Relaxed point defects in CuIn5Se4S4 (F-43m)

Each is one defect in a periodic cell, named by the atoms that it adds and removes. Nearby atoms may have rearranged, and its site needn't be the most stable one. Unless it was free, the lattice is the bulk crystal's, which may come from another functional.

In in place of one S atom (Cu4In21S15Se16, charge +2, atomic moments summing to 0.6 μB), loosely relaxed in r2SCAN:
56
Lattice="0 11.0268 0 -11.0268 0 0 0 0 11.0268" pbc="T T T"
Cu -10.552 0.474 0.474
Se -1.284 6.839 1.184
Se -4.187 9.742 1.182
Se -6.724 1.29 1.296
Se -9.738 4.302 1.295
S -4.075 4.076 1.393
S -6.951 6.954 1.394
In -3.978 1.467 1.5
S -1.332 1.503 1.487
In -1.463 4.1 1.508
In -9.56 7.047 1.501
In -6.927 9.566 1.511
S -9.524 9.694 1.489
In -8.309 2.719 2.75
In -2.845 8.181 2.708
In -4.078 3.984 3.992
In -7.043 6.951 3.992
Se -1.25 9.778 3.99
S -4.066 1.367 4.122
In -1.459 1.553 4.106
S -1.443 4.132 4.13
S -9.661 6.962 4.123
In -9.475 9.569 4.107
S -6.894 9.588 4.132
Se -6.818 4.21 4.213
Se -4.3 6.729 4.213
Se -9.763 1.264 4.341
Cu -0.038 5.562 5.434
Cu -5.467 10.996 5.439
In -1.678 9.354 6.485
Se -4.28 4.163 6.74
Se -6.859 6.747 6.738
S -1.496 6.852 6.842
S -4.178 9.531 6.847
Se -1.296 1.115 6.932
In -7.045 3.982 6.949
Se -9.911 9.731 6.939
S -6.944 1.384 6.967
S -9.645 4.084 6.966
In -4.151 6.873 6.956
In -9.544 1.484 7.078
In -2.808 2.747 8.257
In -8.277 8.214 8.255
In -1.638 6.819 9.448
In -4.227 9.39 9.449
In -6.913 1.534 9.577
In -9.496 4.116 9.575
S -6.898 4.131 9.583
S -4.222 6.811 9.579
In -0.789 10.193 9.569
S -9.518 1.512 9.729
Se -1.274 4.187 9.732
Se -6.852 9.755 9.734
Se -4.161 1.158 9.768
Se -9.867 6.868 9.769
Cu -5.535 5.495 10.995

In in place of one S atom (Cu4In21S15Se16, charge -2, atomic moments summing to 0.7 μB), relaxed in r2SCAN:
56
Lattice="0 11.0268 0 -11.0268 0 0 0 0 11.0268" pbc="T T T"
Cu -10.741 0.287 0.237
Se -6.735 1.284 1.297
Se -9.743 4.292 1.298
Se -1.287 6.831 1.284
Se -4.197 9.74 1.285
S -4.09 4.07 1.401
S -6.957 6.937 1.402
In -3.956 1.442 1.453
S -1.328 1.472 1.511
In -1.464 4.089 1.494
In -9.585 7.071 1.454
In -6.938 9.564 1.495
S -9.555 9.7 1.513
In -8.324 2.703 2.731
In -2.765 8.262 2.803
In -4.072 3.997 3.988
In -7.03 6.956 3.989
S -4.106 1.384 4.092
In -1.478 1.53 4.143
S -1.437 4.108 4.093
S -9.644 6.922 4.092
In -9.497 9.549 4.144
S -6.92 9.591 4.094
Se -6.829 4.199 4.19
Se -4.295 6.733 4.182
Se -1.248 9.78 4.211
Se -9.754 1.273 4.319
Cu -0.039 5.475 5.426
Cu -5.553 10.992 5.428
Se -4.332 4.139 6.722
Se -6.888 6.696 6.722
S -1.547 6.693 6.758
In -1.716 9.315 6.805
S -4.336 9.48 6.758
Se -1.32 1.279 6.892
S -6.965 1.377 6.929
In -7.064 3.963 6.938
S -9.65 4.062 6.93
Se -9.75 9.707 6.894
In -4.166 6.86 6.966
In -9.597 1.43 7.105
In -2.697 2.919 8.269
In -8.108 8.33 8.269
In -1.633 7.037 9.428
In -3.99 9.395 9.428
S -4.298 6.73 9.547
In -1.044 9.98 9.544
In -6.875 1.544 9.557
S -6.899 4.127 9.599
In -9.483 4.152 9.557
Se -4.136 1.346 9.745
S -9.493 1.534 9.717
Se -9.68 6.89 9.746
Se -1.218 4.334 9.788
Se -6.693 9.809 9.789
Cu -5.561 5.466 11.013

In in place of one Se atom (Cu4In21S16Se15, charge +1), loosely relaxed in r2SCAN:
56
Lattice="0 11.0268 0 -11.0268 0 0 0 0 11.0268" pbc="T T T"
Se -6.878 1.184 1.275
Se -9.842 4.148 1.275
S -4.194 4.079 1.306
S -6.946 6.832 1.314
Se -1.296 6.762 1.287
Se -4.265 9.731 1.287
S -1.534 1.423 1.413
S -9.603 9.49 1.414
In -4.172 1.459 1.513
In -1.489 4.015 1.472
In -9.571 6.855 1.516
In -7.01 9.538 1.471
In -2.693 8.334 2.75
In -6.208 4.807 2.868
In -8.199 2.825 2.989
In -1.51 1.449 3.998
In -9.574 9.521 3.999
S -4.171 1.488 4.145
S -1.35 4.096 4.117
S -9.538 6.859 4.147
S -6.928 9.677 4.116
Se -9.808 1.222 4.217
In -3.826 4.067 4.336
Se -4.134 6.891 4.285
In -6.959 7.2 4.322
Se -1.246 9.779 4.252
Cu -5.471 0.109 5.543
Cu -10.919 5.553 5.543
Se -1.3 1.297 6.766
Se -9.729 9.729 6.766
In -9.57 1.465 6.943
S -6.948 1.465 6.912
S -9.567 4.084 6.912
Se -4.308 4.265 6.916
Se -6.763 6.718 6.907
S -1.382 6.944 6.943
S -4.085 9.646 6.942
In -3.969 7.061 7.021
In -1.452 9.574 7.024
In -7.009 4.021 7.239
In -2.801 2.667 8.31
In -8.359 8.223 8.305
S -9.676 1.349 9.577
In -7.078 1.383 9.584
In -9.643 3.949 9.587
S -4.082 6.946 9.611
In -1.471 6.997 9.561
In -4.029 9.554 9.561
S -1.413 9.613 9.628
S -7.005 4.022 9.738
Se -1.34 4.218 9.731
Se -6.809 9.683 9.728
Se -4.32 1.233 9.782
Se -9.792 6.707 9.784
Cu -11.015 0.002 10.935
Cu -5.494 5.535 10.875

In in place of one Se atom (Cu4In21S16Se15, charge +3), relaxed in r2SCAN:
56
Lattice="0 11.0268 0 -11.0268 0 0 0 0 11.0268" pbc="T T T"
Cu -5.417 5.589 0.055
Se -1.208 6.839 1.302
Se -4.189 9.815 1.307
In -9.595 1.424 1.443
Se -6.899 1.389 1.39
Se -9.648 4.128 1.38
In -4.022 1.517 1.534
S -1.341 1.451 1.451
S -4.076 4.112 1.511
In -1.417 4.121 1.505
In -9.502 7.002 1.532
S -6.91 6.95 1.509
In -6.908 9.621 1.515
S -9.573 9.691 1.457
In -2.752 8.272 2.795
In -7.578 3.496 3.462
Se -9.65 1.371 4.139
S -4.087 1.492 4.135
In -1.41 1.504 4.117
In -3.785 4.079 4.097
S -1.272 4.126 4.121
S -9.535 6.926 4.135
In -6.946 7.24 4.089
In -9.515 9.605 4.124
S -6.894 9.757 4.129
Se -1.237 9.783 4.245
Se -4.275 6.75 4.266
Cu -5.428 0.131 5.537
Cu -10.898 5.575 5.528
Se -1.209 1.31 6.824
Se -4.26 4.249 6.761
Se -6.777 6.766 6.758
Se -9.714 9.81 6.826
S -9.515 4.111 6.943
S -1.394 6.946 6.945
S -4.083 9.636 6.947
In -9.499 1.515 6.998
S -6.909 1.513 6.955
In -4.005 7.023 7.032
In -1.472 9.558 6.977
In -6.934 4.093 7.241
In -2.746 2.777 8.288
In -8.242 8.279 8.295
In -6.921 1.513 9.623
In -9.524 4.104 9.606
In -1.475 6.996 9.554
In -4.037 9.554 9.559
S -1.423 9.611 9.592
S -9.593 1.436 9.685
S -4.093 6.935 9.65
Se -4.209 1.3 9.827
S -6.906 4.124 9.762
Se -1.237 4.256 9.782
Se -9.729 6.817 9.825
Se -6.774 9.794 9.789
Cu -0.07 10.985 10.878

In in place of one Se atom (Cu4In21S16Se15, charge -1), relaxed in r2SCAN:
56
Lattice="0 11.0268 0 -11.0268 0 0 0 0 11.0268" pbc="T T T"
Cu -10.957 0.058 0.062
S -7.062 7.086 1.018
Se -1.374 6.78 1.204
Se -9.667 4.225 1.32
Se -4.227 9.689 1.285
S -1.403 1.352 1.418
In -9.687 6.986 1.433
S -9.643 9.623 1.411
Se -6.807 1.32 1.456
In -1.302 3.974 1.472
In -7.017 9.659 1.525
In -4.044 1.37 1.586
S -3.937 3.98 1.627
In -6.764 4.539 1.957
In -2.707 8.255 2.78
In -1.294 1.448 4.016
In -7.16 6.741 4.034
In -9.518 9.593 4.049
S -9.83 6.995 4.063
S -6.922 9.496 4.127
Se -9.616 1.281 4.219
S -4.07 1.418 4.204
In -7.041 2.399 4.213
In -3.652 4.05 4.164
S -1.179 4.063 4.157
Se -4.217 6.721 4.181
Se -1.26 9.775 4.232
Cu -5.603 0.05 5.458
Cu -11 5.577 5.559
Se -1.274 1.286 6.793
Se -4.313 4.229 6.755
Se -6.821 6.745 6.81
Se -9.76 9.722 6.818
S -9.613 4.089 6.935
S -1.471 6.925 6.883
In -4.077 7.096 6.852
S -4.114 9.685 6.869
S -6.929 1.348 7.039
In -9.568 1.441 6.963
In -1.476 9.555 6.975
In -7.04 4.014 7.068
In -2.809 2.712 8.243
In -8.282 8.248 8.301
S -4.167 7.015 9.45
In -1.533 7.01 9.49
In -4.064 9.627 9.494
S -9.658 1.418 9.63
In -9.64 4.034 9.627
S -6.995 4.123 9.618
S -1.469 9.631 9.578
In -7.054 1.459 9.72
Se -1.357 4.23 9.695
Se -9.859 6.796 9.684
Se -6.812 9.799 9.719
Se -4.265 1.316 9.816
Cu -6.026 6.092 10.304

In in place of one Se atom (Cu4In21S16Se15, charge -3), loosely relaxed in r2SCAN:
56
Lattice="0 11.0268 0 -11.0268 0 0 0 0 11.0268" pbc="T T T"
S -4.146 4.13 1.017
S -6.9 6.883 1.016
Se -6.842 1.197 1.339
Se -9.833 4.186 1.34
Se -1.28 6.852 1.265
Se -4.178 9.748 1.264
S -1.495 1.473 1.402
S -9.557 9.534 1.404
In -4.166 1.54 1.53
In -1.572 4.122 1.504
In -9.487 6.86 1.533
In -6.912 9.458 1.5
In -6 5.026 2.806
In -2.672 8.359 2.817
In -7.991 3.039 3.053
In -1.436 1.509 3.98
In -9.519 9.59 3.982
S -4.088 1.187 4.125
S -1.552 4.074 4.129
S -9.839 6.938 4.126
S -6.953 9.476 4.127
Se -9.716 1.31 4.203
Se -1.174 9.854 4.234
Se -4.088 6.935 4.29
In -4.154 3.801 4.524
In -7.222 6.875 4.522
Cu -0.08 5.464 5.495
Cu -5.563 10.946 5.493
In -7.177 3.848 6.172
Se -1.288 1.281 6.788
Se -9.747 9.74 6.788
S -6.964 1.239 6.927
S -9.787 4.063 6.927
S -1.397 6.955 6.938
S -4.072 9.631 6.937
In -9.566 1.461 6.991
In -4.011 7.018 6.975
In -1.462 9.565 6.982
Se -4.284 4.236 7.122
Se -6.792 6.743 7.121
In -2.663 2.749 8.363
In -8.279 8.363 8.362
S -6.975 4.053 9.385
In -9.501 4.044 9.55
In -1.45 7.021 9.547
In -4.007 9.578 9.547
S -9.631 1.397 9.624
In -6.984 1.528 9.55
S -4.052 6.975 9.585
S -1.383 9.645 9.601
Se -4.219 1.251 9.773
Se -1.197 4.268 9.772
Se -9.777 6.81 9.774
Se -6.76 9.832 9.769
Cu -5.551 5.469 10.536
Cu -10.985 0.044 10.959

In in place of one Se atom (Cu4In21S16Se15, charge +2, atomic moments summing to 0.7 μB), loosely relaxed in r2SCAN:
56
Lattice="0 11.0268 0 -11.0268 0 0 0 0 11.0268" pbc="T T T"
Cu -5.409 5.605 0.063
Se -1.219 6.833 1.303
Se -4.194 9.805 1.305
In -9.604 1.416 1.442
Se -6.853 1.382 1.398
S -1.403 1.454 1.436
Se -9.647 4.171 1.393
S -9.568 9.623 1.443
In -4.062 1.532 1.549
S -4.079 4.146 1.521
In -1.422 4.116 1.503
S -6.877 6.947 1.52
In -9.49 6.962 1.548
In -6.91 9.607 1.507
In -2.767 8.257 2.776
In -7.564 3.484 3.449
In -1.41 1.509 4.1
In -3.786 4.084 4.099
S -1.271 4.141 4.13
In -6.943 7.241 4.098
In -9.516 9.612 4.102
S -6.883 9.757 4.133
Se -9.639 1.387 4.184
S -4.08 1.504 4.172
S -9.524 6.941 4.173
Se -1.247 9.777 4.229
Se -4.27 6.757 4.285
Cu -10.896 5.597 5.548
Cu -5.416 0.13 5.553
Se -1.223 1.314 6.807
Se -4.259 4.262 6.766
Se -6.765 6.767 6.766
Se -9.712 9.802 6.809
S -4.079 9.637 6.949
In -9.494 1.528 6.971
S -6.883 1.517 6.966
S -9.509 4.143 6.959
In -4 7.027 7.044
S -1.392 6.951 6.951
In -1.463 9.566 6.967
In -6.934 4.093 7.249
In -2.762 2.76 8.272
In -8.263 8.264 8.275
S -9.6 1.427 9.628
In -6.933 1.501 9.624
In -9.531 4.091 9.615
In -1.464 6.995 9.562
In -4.036 9.563 9.562
S -1.424 9.608 9.582
S -4.085 6.941 9.656
Se -4.221 1.3 9.81
S -6.902 4.127 9.768
Se -1.256 4.25 9.771
Se -9.727 6.804 9.809
Se -6.78 9.774 9.773
Cu -0.072 10.982 10.856

In in place of one Se atom (Cu4In21S16Se15, charge -2, atomic moments summing to 0.6 μB), loosely relaxed in r2SCAN:
56
Lattice="0 11.0268 0 -11.0268 0 0 0 0 11.0268" pbc="T T T"
S -4.082 4.091 0.964
S -6.892 6.951 1.169
Se -1.286 6.845 1.294
Se -4.213 9.761 1.264
Se -6.847 1.267 1.351
S -1.482 1.457 1.424
Se -9.834 4.198 1.352
S -9.591 9.538 1.412
In -4.131 1.508 1.529
In -1.529 4.1 1.523
In -9.499 6.877 1.527
In -6.97 9.577 1.465
In -5.935 4.867 2.64
In -2.721 8.364 2.791
In -8.073 3.091 3.105
In -1.445 1.498 4.012
In -9.543 9.579 3.999
S -4.086 1.23 4.145
S -1.549 4.085 4.147
S -9.679 6.906 4.137
S -6.947 9.605 4.111
Se -9.742 1.295 4.219
Se -1.206 9.806 4.244
Se -4.152 6.921 4.284
In -7.036 7.076 4.37
In -4.125 3.843 4.544
Cu -0.03 5.498 5.494
Cu -5.513 10.977 5.544
In -7.202 3.768 6.076
Se -1.295 1.252 6.802
Se -9.756 9.713 6.786
S -6.966 1.261 6.949
S -9.74 4.054 6.903
S -1.413 6.923 6.942
S -4.095 9.588 6.94
In -9.581 1.436 7.012
Se -6.809 6.647 6.969
In -4.03 6.972 7.009
In -1.48 9.528 6.992
Se -4.334 4.205 7.135
In -8.253 8.285 8.3
In -2.674 2.737 8.369
In -9.493 4.051 9.526
S -6.978 4.096 9.481
In -4.028 9.578 9.541
S -9.627 1.405 9.629
In -6.99 1.564 9.569
S -4.078 6.977 9.603
In -1.458 7.01 9.565
S -1.394 9.629 9.614
Se -6.79 9.82 9.733
Se -4.233 1.238 9.773
Se -1.184 4.262 9.757
Se -9.765 6.805 9.776
Cu -5.59 5.534 10.623
Cu -11.004 0.028 10.956

In in place of one Cu atom (Cu3In21S16Se16, charge +2), relaxed in r2SCAN:
56
Lattice="0 11.0268 0 -11.0268 0 0 0 0 11.0268" pbc="T T T"
In 0.001 -0.001 -0.001
Se -6.84 1.265 1.255
Se -9.761 4.186 1.255
Se -1.26 6.837 1.259
Se -4.188 9.766 1.259
S -4.094 4.094 1.41
S -6.931 6.932 1.411
In -4.148 1.5 1.509
S -1.467 1.453 1.463
In -1.5 4.135 1.496
In -9.525 6.879 1.508
In -6.889 9.526 1.497
S -9.571 9.56 1.462
In -8.261 2.765 2.782
In -2.784 8.243 2.781
In -4.035 4.03 4.032
In -6.995 6.992 4.032
S -4.11 1.399 4.108
In -1.511 1.499 4.144
S -1.414 4.093 4.09
S -9.625 6.917 4.107
In -9.526 9.516 4.143
S -6.932 9.613 4.091
Se -9.777 1.249 4.197
Se -6.778 4.248 4.231
Se -1.261 9.765 4.186
Se -4.256 6.77 4.254
Cu -5.483 0.037 5.481
Cu -10.991 5.544 5.481
Se -1.257 1.266 6.837
Se -4.233 4.248 6.776
Se -6.777 6.793 6.776
Se -9.76 9.769 6.837
S -6.921 1.423 6.919
In -9.517 1.507 6.885
S -9.602 4.103 6.92
S -1.413 6.935 6.932
In -1.499 9.528 6.889
S -4.093 9.614 6.93
In -6.979 4.047 6.977
In -4.033 6.992 6.994
In -2.785 2.765 8.259
In -8.261 8.242 8.259
In -6.888 1.508 9.516
In -9.518 4.137 9.517
In -1.511 6.881 9.527
In -4.147 9.516 9.524
S -9.565 1.46 9.563
S -6.922 4.104 9.6
S -4.11 6.916 9.625
S -1.466 9.561 9.571
Se -4.2 1.249 9.775
Se -1.257 4.187 9.758
Se -9.777 6.826 9.775
Se -6.84 9.769 9.758
Cu -5.483 5.543 10.987
